Relaxed structures: P4/nmm BaHfN2(001) on Fd-3m Ge(100)

1 cell of BaHfN2(001) on 1 of Ge(100), with [010] along [011]; the film is strained by −3.0% and −3.0% in the plane and +3.9% along its normal. The learned potential PET-MAD placed the film on the substrate, for up to three pairs of terminations. DFT then relaxed up to 6 Å on each side of the interface, with the rest of the substrate held and the rest of the film rigid, and the same atoms of each slab alone.

The interface (6 Ba, 16 Ge, 2 H, 6 Hf and 12 N atoms), relaxed in r2SCAN+rVV10:
42
Lattice="4.0008 0 0 0 4.0008 0 0 0 60.48" pbc="T T F"
H 1.194 2.016 6.583
H 2.812 2.007 6.588
Ge 0.005 2.009 7.528
Ge 0.003 0.008 8.905
Ge 2.004 0.005 10.314
Ge 2.001 2.005 11.735
Ge 0 2 13.152
Ge 0 0 14.566
Ge 2 0 15.981
Ge 2 2 17.395
Ge 0 2 18.81
Ge 0 0 20.224
Ge 2 0 21.639
Ge 2 2 23.053
Ge 3.995 2 24.477
Ge 0.023 4 25.9
Ge 2.012 3.999 27.341
Ge 1.216 1.998 28.608
Ba 3.548 3.998 30.268
N 1.69 1.998 30.552
Hf 1.623 1.998 32.537
N 3.621 1.998 33.311
N 1.622 3.998 33.297
Hf 3.621 3.998 34.074
N 3.62 3.999 36.062
Ba 1.62 1.998 36.353
Ba 3.621 3.998 38.927
N 1.621 1.998 39.218
Hf 1.62 1.998 41.214
N 3.621 1.997 41.98
N 1.62 3.998 41.982
Hf 3.62 3.998 42.749
N 3.62 3.999 44.745
Ba 1.62 1.998 45.036
Ba 3.621 3.998 47.61
N 1.621 1.998 47.901
Hf 1.622 1.996 49.897
N 3.622 1.995 50.657
N 1.622 3.996 50.657
Hf 3.62 3.995 51.438
N 3.614 3.99 53.422
Ba 1.623 1.993 53.887

The strained slab of P4/nmm BaHfN2(001) alone (6 Ba, 6 Hf and 12 N atoms), relaxed in r2SCAN+rVV10:
24
Lattice="4.0008 0 0 0 4.0008 0 0 0 38.4" pbc="T T F"
Ba 3.596 3.998 7.406
N 1.598 2 7.778
Hf 1.597 2 9.762
N 3.597 2 10.53
N 1.597 4 10.53
Hf 3.597 4 11.291
N 3.596 4 13.282
Ba 1.597 2 13.573
Ba 3.597 4 16.147
N 1.597 1.999 16.439
Hf 1.597 1.999 18.435
N 3.597 1.999 19.201
N 1.597 4 19.203
Hf 3.597 3.999 19.97
N 3.596 4 21.966
Ba 1.597 2 22.257
Ba 3.597 4 24.831
N 1.597 1.999 25.122
Hf 1.598 1.998 27.118
N 3.598 1.997 27.877
N 1.598 3.997 27.878
Hf 3.596 3.996 28.658
N 3.59 3.991 30.642
Ba 1.599 1.994 31.108
